Relaxed structures from a DFT study of Ge on Ga's site at the threading edge (a-type) dislocation in GaN (P63mc)

They can include metastable forms and reference structures, such as a clean host or a free molecule. Learned potentials proposed many of the starting structures, and made any amorphous part.

The host after the guest has left (340 Ga and 340 N atoms), relaxed in r2SCAN:
680
Lattice="27.1054 0 -0.0001 1.511 27.6512 -0.0001 0 0 10.3674" pbc="T T T"
Ga 26.249 1.756 -0.001
Ga 2.558 1.942 -0.001
Ga 4.122 4.738 0
Ga 7.865 4.757 0
Ga 17.973 9.799 0
Ga 21.073 9.765 0
Ga 24.164 9.844 0
Ga 14.907 9.936 0
Ga 27.196 10.038 0
Ga 11.894 10.129 -0.001
Ga 19.518 12.536 0
Ga 22.578 12.558 0
Ga 16.488 12.677 0
Ga 25.594 12.751 -0.001
Ga 10.525 13.122 -0.001
Ga 18.03 15.393 0.001
Ga 24.038 15.44 0.002
Ga 12.075 15.862 0.001
Ga 2.898 15.972 0.001
Ga 9.044 16.013 0.002
Ga 5.969 16.054 0.001
Ga 19.597 18.066 0.007
Ga 22.458 18.093 0.007
Ga 13.678 18.608 0.002
Ga 1.29 18.687 0.002
Ga 10.612 18.748 0.003
Ga 4.386 18.797 0.002
Ga 7.505 18.816 0.002
Ga 23.45 21.152 -0.001
Ga 15.441 21.317 0.012
Ga 26.631 21.366 0.012
Ga 2.705 21.501 0.002
Ga 9.103 21.548 0.001
Ga 12.286 21.459 0.002
Ga 5.904 21.564 0.001
Ga 21.032 23.658 0.013
Ga 17.498 23.908 0.004
Ga 24.574 23.93 0.005
Ga 14.116 24.098 0.002
Ga 27.975 24.124 0.002
Ga 10.795 24.239 0
Ga 4.209 24.256 0
Ga 7.505 24.294 0
Ga 15.932 26.666 0.001
Ga 26.148 26.672 0.001
Ga 12.544 26.85 0.001
Ga 2.451 26.855 0.001
Ga 5.838 27.003 -0.001
Ga 9.172 27.001 -0.001
N 17.976 9.809 1.945
N 21.076 9.772 1.944
N 14.905 9.949 1.947
N 24.169 9.852 1.943
N 27.21 10.05 1.942
N 11.877 10.144 1.944
N 3.034 10.376 1.923
N 8.942 10.418 1.924
N 5.987 10.651 1.9
N 19.524 12.552 1.935
N 22.573 12.574 1.934
N 16.5 12.697 1.941
N 25.582 12.769 1.939
N 13.508 12.914 1.944
N 1.435 13.066 1.936
N 10.532 13.135 1.938
N 4.437 13.293 1.929
N 7.526 13.314 1.93
N 21.036 15.281 1.913
N 18.041 15.418 1.934
N 24.025 15.463 1.934
N 15.08 15.683 1.942
N 26.974 15.782 1.939
N 12.084 15.88 1.943
N 2.887 15.99 1.939
N 9.056 16.031 1.941
N 5.969 16.069 1.94
N 19.57 18.093 1.918
N 22.487 18.113 1.917
N 16.684 18.44 1.932
N 25.37 18.5 1.931
N 13.674 18.624 1.945
N 1.293 18.699 1.944
N 4.387 18.804 1.946
N 7.509 18.823 1.947
N 10.617 18.759 1.946
N 18.546 21.153 1.939
N 23.507 21.178 1.942
N 19.52 1.523 1.963
N 16.192 1.582 1.964
N 22.856 1.569 1.964
N 12.816 1.747 1.964
N 26.251 1.727 1.963
N 2.562 1.915 1.966
N 9.419 1.93 1.967
N 5.994 2.094 1.973
N 17.881 4.272 1.959
N 21.163 4.258 1.958
N 24.47 4.331 1.959
N 14.587 4.367 1.96
N 0.73 4.495 1.962
N 11.242 4.535 1.963
N 4.168 4.71 1.971
N 7.817 4.73 1.972
N 19.523 7.003 1.952
N 22.732 7.025 1.952
N 16.322 7.069 1.953
N 25.953 7.14 1.953
N 13.12 7.209 1.955
N 2.092 7.359 1.951
N 9.892 7.413 1.952
N 5.211 7.797 1.95
N 6.78 7.808 1.951
N 15.452 21.31 1.965
N 26.617 21.353 1.964
N 2.699 21.492 1.955
N 9.106 21.544 1.954
N 12.293 21.455 1.955
N 5.904 21.558 1.954
N 21.031 23.624 1.983
N 17.495 23.887 1.969
N 24.575 23.904 1.969
N 14.119 24.072 1.962
N 27.973 24.092 1.962
N 4.207 24.233 1.961
N 10.799 24.22 1.961
N 7.506 24.277 1.961
N 19.348 26.451 1.97
N 22.715 26.452 1.97
N 15.934 26.638 1.966
N 26.147 26.638 1.966
N 2.449 26.822 1.964
N 12.547 26.822 1.964
N 5.833 26.976 1.966
N 9.177 26.976 1.966
Ga 19.908 19.937 2.43
Ga 22.147 19.957 2.428
Ga 17.849 0.665 2.59
Ga 21.191 0.664 2.59
Ga 14.469 0.826 2.592
Ga 24.587 0.824 2.592
Ga 0.891 1.006 2.594
Ga 11.081 1.009 2.593
Ga 4.309 1.178 2.591
Ga 7.679 1.179 2.591
Ga 16.217 3.432 2.591
Ga 19.519 3.373 2.591
Ga 22.829 3.417 2.591
Ga 12.88 3.588 2.591
Ga 26.185 3.565 2.592
Ga 2.483 3.755 2.596
Ga 9.497 3.773 2.596
Ga 5.995 3.972 2.597
Ga 17.907 6.116 2.591
Ga 21.133 6.1 2.591
Ga 14.685 6.212 2.591
Ga 24.372 6.172 2.59
Ga 0.528 6.331 2.59
Ga 11.448 6.377 2.59
Ga 3.818 6.533 2.591
Ga 8.174 6.556 2.593
Ga 19.518 8.841 2.593
Ga 16.4 8.91 2.594
Ga 22.649 8.862 2.593
Ga 25.757 8.976 2.594
Ga 13.322 9.053 2.595
Ga 1.701 9.185 2.596
Ga 10.29 9.246 2.596
Ga 4.61 9.554 2.589
Ga 7.377 9.571 2.588
Ga 17.976 11.641 2.592
Ga 21.056 11.601 2.591
Ga 24.132 11.684 2.592
Ga 14.941 11.793 2.593
Ga 27.153 11.892 2.592
Ga 11.945 11.996 2.591
Ga 3.007 12.197 2.591
Ga 8.972 12.24 2.591
Ga 5.987 12.406 2.591
Ga 19.509 14.369 2.585
Ga 22.575 14.391 2.586
Ga 16.492 14.531 2.59
Ga 25.587 14.601 2.59
Ga 13.521 14.763 2.59
Ga 1.439 14.898 2.59
Ga 10.527 14.967 2.592
Ga 4.447 15.097 2.593
Ga 7.506 15.118 2.594
Ga 21.036 17.078 2.564
Ga 18.044 17.242 2.579
Ga 24.023 17.287 2.579
Ga 15.123 17.532 2.586
Ga 26.942 17.621 2.587
Ga 12.108 17.717 2.592
Ga 2.866 17.813 2.593
Ga 5.953 17.889 2.593
Ga 9.049 17.855 2.593
Ga 16.949 20.262 2.59
Ga 25.114 20.314 2.592
Ga 1.144 20.521 2.595
Ga 13.83 20.455 2.594
Ga 4.319 20.63 2.592
Ga 10.677 20.589 2.592
Ga 7.503 20.651 2.592
Ga 19.142 22.906 2.584
Ga 22.922 22.927 2.585
Ga 15.743 23.127 2.587
Ga 26.335 23.166 2.588
Ga 2.574 23.319 2.59
Ga 12.42 23.286 2.589
Ga 5.868 23.39 2.59
Ga 9.139 23.377 2.59
Ga 21.031 25.531 2.586
Ga 17.592 25.717 2.592
Ga 24.478 25.731 2.593
Ga 14.197 25.903 2.592
Ga 27.894 25.92 2.593
Ga 4.172 26.071 2.591
Ga 7.505 26.119 2.591
Ga 10.831 26.06 2.591
N 17.911 6.12 4.544
N 21.127 6.107 4.544
N 14.709 6.212 4.543
N 24.348 6.177 4.543
N 0.447 6.322 4.54
N 11.533 6.363 4.541
N 3.561 6.492 4.52
N 8.437 6.512 4.521
N 19.515 8.836 4.537
N 16.401 8.9 4.537
N 22.643 8.856 4.536
N 13.339 9.038 4.537
N 25.741 8.965 4.534
N 1.662 9.166 4.531
N 10.332 9.223 4.532
N 4.538 9.539 4.501
N 7.453 9.556 4.501
N 17.966 11.624 4.531
N 21.055 11.587 4.53
N 24.141 11.668 4.53
N 14.935 11.777 4.535
N 27.158 11.878 4.532
N 11.941 11.976 4.535
N 3.003 12.192 4.522
N 8.978 12.234 4.524
N 5.988 12.371 4.511
N 19.498 14.34 4.518
N 22.588 14.362 4.518
N 16.489 14.521 4.53
N 25.592 14.593 4.529
N 13.515 14.745 4.536
N 1.444 14.889 4.53
N 10.521 14.956 4.533
N 4.452 15.082 4.528
N 7.499 15.102 4.528
N 21.038 16.999 4.482
N 18.075 17.24 4.512
N 23.995 17.287 4.514
N 15.144 17.518 4.536
N 26.922 17.613 4.534
N 12.115 17.707 4.539
N 2.858 17.805 4.537
N 9.046 17.846 4.538
N 5.949 17.884 4.537
N 20.245 19.856 4.509
N 21.812 19.869 4.509
N 4.3 20.634 4.546
N 10.694 20.589 4.547
N 7.501 20.654 4.546
N 17.845 0.689 4.558
N 21.195 0.69 4.558
N 14.47 0.848 4.556
N 24.585 0.851 4.556
N 0.888 1.034 4.557
N 11.083 1.032 4.557
N 4.313 1.21 4.561
N 7.674 1.21 4.561
N 16.217 3.448 4.552
N 19.518 3.389 4.552
N 22.827 3.436 4.552
N 12.888 3.602 4.553
N 26.176 3.584 4.552
N 2.47 3.769 4.56
N 9.511 3.783 4.56
N 5.995 4.031 4.572
N 17.12 20.251 4.55
N 24.946 20.307 4.551
N 13.889 20.451 4.551
N 28.192 20.521 4.55
N 19.203 22.936 4.558
N 22.863 22.957 4.558
N 15.772 23.135 4.555
N 26.307 23.178 4.555
N 2.563 23.335 4.553
N 12.43 23.297 4.553
N 5.864 23.404 4.551
N 9.141 23.389 4.551
N 21.031 25.57 4.566
N 17.6 25.736 4.561
N 24.47 25.753 4.561
N 14.201 25.923 4.557
N 27.888 25.945 4.557
N 4.173 26.097 4.556
N 7.505 26.139 4.555
N 10.829 26.082 4.557
Ga 4.884 7.715 5.085
Ga 7.11 7.732 5.086
Ga 19.65 18.095 5.132
Ga 22.41 18.116 5.135
Ga 19.52 1.546 5.182
Ga 16.189 1.607 5.182
Ga 22.858 1.597 5.182
Ga 12.819 1.768 5.183
Ga 26.248 1.754 5.183
Ga 2.556 1.939 5.183
Ga 9.425 1.95 5.183
Ga 5.995 2.126 5.18
Ga 17.881 4.286 5.18
Ga 21.161 4.274 5.18
Ga 24.464 4.349 5.179
Ga 14.592 4.381 5.179
Ga 0.71 4.508 5.177
Ga 11.263 4.545 5.177
Ga 4.121 4.737 5.184
Ga 7.866 4.756 5.184
Ga 19.521 7.007 5.181
Ga 22.718 7.029 5.18
Ga 16.333 7.07 5.18
Ga 25.909 7.142 5.178
Ga 13.166 7.207 5.178
Ga 1.945 7.351 5.178
Ga 10.042 7.401 5.179
Ga 17.972 9.801 5.183
Ga 21.073 9.766 5.183
Ga 24.165 9.845 5.184
Ga 14.909 9.94 5.183
Ga 27.194 10.042 5.183
Ga 11.895 10.13 5.183
Ga 3.011 10.375 5.178
Ga 8.968 10.416 5.178
Ga 5.989 10.575 5.167
Ga 19.517 12.535 5.182
Ga 22.579 12.558 5.182
Ga 16.494 12.688 5.182
Ga 25.588 12.761 5.182
Ga 13.5 12.896 5.183
Ga 1.443 13.057 5.181
Ga 10.526 13.123 5.183
Ga 4.451 13.266 5.182
Ga 7.513 13.286 5.182
Ga 21.037 15.246 5.177
Ga 18.051 15.416 5.174
Ga 24.018 15.462 5.174
Ga 15.077 15.664 5.182
Ga 26.98 15.769 5.182
Ga 12.079 15.863 5.185
Ga 2.895 15.974 5.185
Ga 9.046 16.014 5.186
Ga 5.968 16.055 5.185
Ga 16.73 18.417 5.187
Ga 25.328 18.48 5.188
Ga 13.696 18.606 5.186
Ga 1.273 18.684 5.187
Ga 10.62 18.747 5.187
Ga 4.379 18.796 5.187
Ga 7.506 18.816 5.186
Ga 18.86 21.102 5.158
Ga 23.198 21.126 5.158
Ga 15.561 21.293 5.17
Ga 26.513 21.341 5.171
Ga 2.665 21.494 5.183
Ga 9.113 21.545 5.184
Ga 12.327 21.452 5.183
Ga 5.895 21.561 5.184
Ga 21.031 23.692 5.186
Ga 17.521 23.89 5.186
Ga 24.55 23.91 5.187
Ga 14.134 24.082 5.184
Ga 27.957 24.107 5.184
Ga 4.202 24.249 5.184
Ga 10.802 24.233 5.183
Ga 7.506 24.29 5.183
Ga 19.344 26.485 5.183
Ga 22.719 26.487 5.183
Ga 15.937 26.659 5.185
Ga 26.142 26.664 5.185
Ga 2.446 26.848 5.184
Ga 12.549 26.843 5.184
Ga 5.836 27 5.183
Ga 9.173 26.998 5.183
N 19.52 1.522 7.147
N 16.192 1.581 7.148
N 22.856 1.567 7.148
N 12.817 1.744 7.148
N 26.25 1.725 7.147
N 2.561 1.915 7.15
N 17.881 4.271 7.142
N 21.163 4.257 7.142
N 24.47 4.33 7.143
N 14.587 4.367 7.144
N 0.729 4.494 7.146
N 11.242 4.535 7.147
N 19.523 7.002 7.136
N 22.732 7.024 7.136
N 16.322 7.068 7.137
N 25.953 7.14 7.137
N 13.12 7.21 7.138
N 2.091 7.36 7.135
N 9.892 7.413 7.136
N 5.211 7.798 7.134
N 6.78 7.809 7.135
N 17.975 9.807 7.128
N 21.076 9.77 7.127
N 24.169 9.851 7.127
N 14.905 9.95 7.13
N 11.878 10.144 7.128
N 27.209 10.051 7.125
N 3.034 10.377 7.107
N 8.942 10.419 7.107
N 5.987 10.652 7.083
N 19.524 12.547 7.117
N 22.573 12.569 7.117
N 16.503 12.699 7.123
N 25.579 12.772 7.12
N 13.509 12.915 7.127
N 1.433 13.068 7.12
N 10.533 13.136 7.122
N 4.436 13.294 7.113
N 7.526 13.315 7.113
N 21.036 15.266 7.1
N 18.05 15.419 7.107
N 24.014 15.466 7.107
N 15.085 15.686 7.126
N 26.968 15.786 7.124
N 12.087 15.881 7.126
N 2.883 15.992 7.123
N 9.057 16.032 7.124
N 5.968 16.069 7.124
N 19.605 18.073 7.053
N 22.447 18.102 7.057
N 16.706 18.441 7.128
N 25.346 18.501 7.128
N 13.685 18.624 7.129
N 1.281 18.699 7.127
N 4.383 18.803 7.129
N 7.509 18.823 7.13
N 10.62 18.759 7.13
N 18.674 21.132 7.09
N 23.383 21.156 7.09
N 15.476 21.314 7.118
N 26.595 21.358 7.117
N 2.691 21.492 7.133
N 9.108 21.543 7.136
N 12.301 21.456 7.133
N 5.902 21.557 7.135
N 14.122 24.069 7.144
N 27.969 24.089 7.144
N 4.206 24.232 7.144
N 10.8 24.219 7.144
N 7.506 24.276 7.144
N 15.937 26.632 7.149
N 26.143 26.632 7.149
N 2.448 26.82 7.147
N 12.548 26.82 7.147
N 5.833 26.975 7.149
N 9.177 26.976 7.149
N 9.42 1.93 7.15
N 5.994 2.093 7.157
N 4.168 4.71 7.154
N 7.817 4.729 7.155
N 21.03 23.621 7.171
N 17.508 23.867 7.153
N 24.563 23.884 7.153
N 19.349 26.448 7.155
N 22.714 26.449 7.155
Ga 17.849 0.663 7.775
Ga 21.192 0.662 7.775
Ga 14.47 0.823 7.776
Ga 24.585 0.821 7.776
Ga 0.891 1.006 7.777
Ga 11.081 1.008 7.777
Ga 4.309 1.178 7.774
Ga 7.679 1.179 7.774
Ga 16.217 3.431 7.774
Ga 19.519 3.372 7.774
Ga 22.829 3.416 7.774
Ga 12.881 3.587 7.775
Ga 26.185 3.563 7.775
Ga 2.483 3.754 7.78
Ga 9.498 3.772 7.779
Ga 5.995 3.972 7.78
Ga 17.907 6.115 7.775
Ga 21.133 6.099 7.775
Ga 14.685 6.212 7.774
Ga 24.372 6.171 7.774
Ga 0.528 6.33 7.774
Ga 11.448 6.377 7.773
Ga 3.818 6.533 7.775
Ga 8.174 6.556 7.776
Ga 19.518 8.84 7.776
Ga 16.399 8.909 7.778
Ga 22.649 8.861 7.777
Ga 25.757 8.975 7.778
Ga 13.322 9.054 7.778
Ga 1.7 9.185 7.779
Ga 10.29 9.246 7.779
Ga 4.61 9.555 7.772
Ga 7.377 9.571 7.772
Ga 17.975 11.638 7.777
Ga 21.056 11.597 7.775
Ga 24.133 11.681 7.776
Ga 14.942 11.794 7.776
Ga 27.151 11.893 7.775
Ga 11.945 11.996 7.775
Ga 3.006 12.198 7.775
Ga 8.972 12.24 7.775
Ga 5.987 12.407 7.775
Ga 19.506 14.357 7.774
Ga 22.578 14.379 7.774
Ga 16.495 14.531 7.774
Ga 25.582 14.602 7.773
Ga 13.523 14.765 7.775
Ga 1.435 14.9 7.775
Ga 10.528 14.968 7.776
Ga 4.445 15.098 7.777
Ga 7.506 15.119 7.777
Ga 21.034 17.04 7.77
Ga 18.049 17.22 7.778
Ga 24.016 17.267 7.78
Ga 15.127 17.532 7.779
Ga 26.936 17.621 7.78
Ga 12.112 17.719 7.776
Ga 2.861 17.814 7.778
Ga 5.952 17.89 7.777
Ga 9.05 17.855 7.777
Ga 16.928 20.275 7.784
Ga 25.132 20.33 7.783
Ga 1.138 20.524 7.771
Ga 13.836 20.458 7.77
Ga 4.316 20.631 7.773
Ga 10.68 20.59 7.772
Ga 7.503 20.652 7.773
Ga 19.159 22.907 7.793
Ga 22.907 22.928 7.793
Ga 15.743 23.13 7.775
Ga 26.336 23.169 7.775
Ga 2.574 23.319 7.773
Ga 12.42 23.286 7.772
Ga 5.868 23.39 7.773
Ga 9.139 23.377 7.773
Ga 21.031 25.531 7.777
Ga 17.595 25.709 7.774
Ga 24.475 25.723 7.774
Ga 14.197 25.902 7.774
Ga 27.894 25.919 7.775
Ga 4.172 26.07 7.774
Ga 7.505 26.118 7.774
Ga 10.831 26.059 7.774
Ga 19.638 19.747 7.886
Ga 22.418 19.776 7.894
N 17.846 0.685 9.742
N 21.194 0.686 9.742
N 14.468 0.853 9.739
N 24.587 0.856 9.739
N 0.891 1.039 9.74
N 11.08 1.037 9.74
N 4.314 1.213 9.745
N 7.673 1.212 9.745
N 16.218 3.447 9.736
N 19.518 3.387 9.736
N 22.827 3.436 9.735
N 12.888 3.603 9.736
N 26.177 3.586 9.735
N 2.471 3.771 9.743
N 9.511 3.785 9.744
N 17.911 6.119 9.728
N 21.127 6.106 9.728
N 14.709 6.211 9.727
N 24.347 6.176 9.727
N 0.447 6.322 9.723
N 11.532 6.363 9.724
N 3.562 6.492 9.704
N 8.437 6.513 9.705
N 19.515 8.835 9.721
N 16.401 8.899 9.721
N 22.643 8.855 9.72
N 13.338 9.036 9.72
N 25.741 8.963 9.718
N 1.664 9.163 9.714
N 10.332 9.222 9.716
N 4.539 9.538 9.684
N 7.453 9.556 9.685
N 17.966 11.623 9.715
N 21.055 11.586 9.714
N 24.14 11.666 9.714
N 14.93 11.77 9.717
N 27.163 11.87 9.714
N 11.939 11.974 9.719
N 3.005 12.19 9.706
N 8.977 12.233 9.707
N 5.989 12.37 9.695
N 19.497 14.341 9.704
N 22.589 14.363 9.704
N 16.473 14.501 9.711
N 25.607 14.573 9.709
N 13.508 14.741 9.719
N 1.45 14.885 9.714
N 10.518 14.954 9.716
N 4.455 15.079 9.711
N 7.499 15.1 9.712
N 21.037 17.028 9.679
N 18.029 17.188 9.698
N 24.039 17.236 9.699
N 15.117 17.511 9.72
N 26.947 17.606 9.718
N 12.102 17.703 9.722
N 2.871 17.802 9.719
N 9.042 17.844 9.721
N 5.952 17.881 9.72
N 19.643 19.773 9.668
N 22.418 19.804 9.676
N 16.894 20.282 9.725
N 25.171 20.341 9.724
N 1.161 20.526 9.725
N 13.813 20.455 9.726
N 4.323 20.634 9.727
N 10.67 20.589 9.727
N 7.501 20.654 9.727
N 15.74 23.152 9.743
N 26.34 23.196 9.742
N 2.576 23.342 9.737
N 12.417 23.303 9.737
N 5.868 23.406 9.735
N 9.137 23.392 9.735
N 17.591 25.746 9.74
N 24.48 25.765 9.74
N 14.193 25.935 9.739
N 27.896 25.958 9.738
N 4.177 26.102 9.739
N 7.505 26.142 9.738
N 10.826 26.087 9.74
N 5.995 4.033 9.756
N 19.157 22.934 9.756
N 22.911 22.959 9.755
N 21.031 25.551 9.753
Ga 4.884 7.715 10.269
Ga 7.11 7.731 10.27
Ga 19.52 1.544 10.365
Ga 16.189 1.605 10.365
Ga 22.858 1.596 10.366
Ga 12.817 1.771 10.366
Ga 9.424 1.953 10.366
Ga 5.995 2.128 10.364
Ga 17.882 4.285 10.364
Ga 21.16 4.273 10.364
Ga 24.463 4.349 10.363
Ga 14.593 4.381 10.363
Ga 0.71 4.509 10.361
Ga 11.262 4.545 10.36
Ga 19.521 7.006 10.365
Ga 22.718 7.029 10.364
Ga 16.334 7.069 10.364
Ga 25.909 7.141 10.362
Ga 13.166 7.206 10.361
Ga 1.946 7.35 10.362
Ga 10.042 7.401 10.362
Ga 3.012 10.374 10.362
Ga 8.968 10.415 10.362
Ga 5.989 10.575 10.35
Ga 13.499 12.893 10.366
Ga 1.444 13.055 10.364
Ga 4.451 13.265 10.365
Ga 7.513 13.285 10.366
Ga 21.037 15.258 10.361
Ga 15.071 15.661 10.364
Ga 26.984 15.766 10.364
Ga 16.705 18.425 10.353
Ga 25.35 18.489 10.354
Ga 18.614 21.121 10.364
Ga 19.344 26.478 10.366
Ga 22.719 26.48 10.366
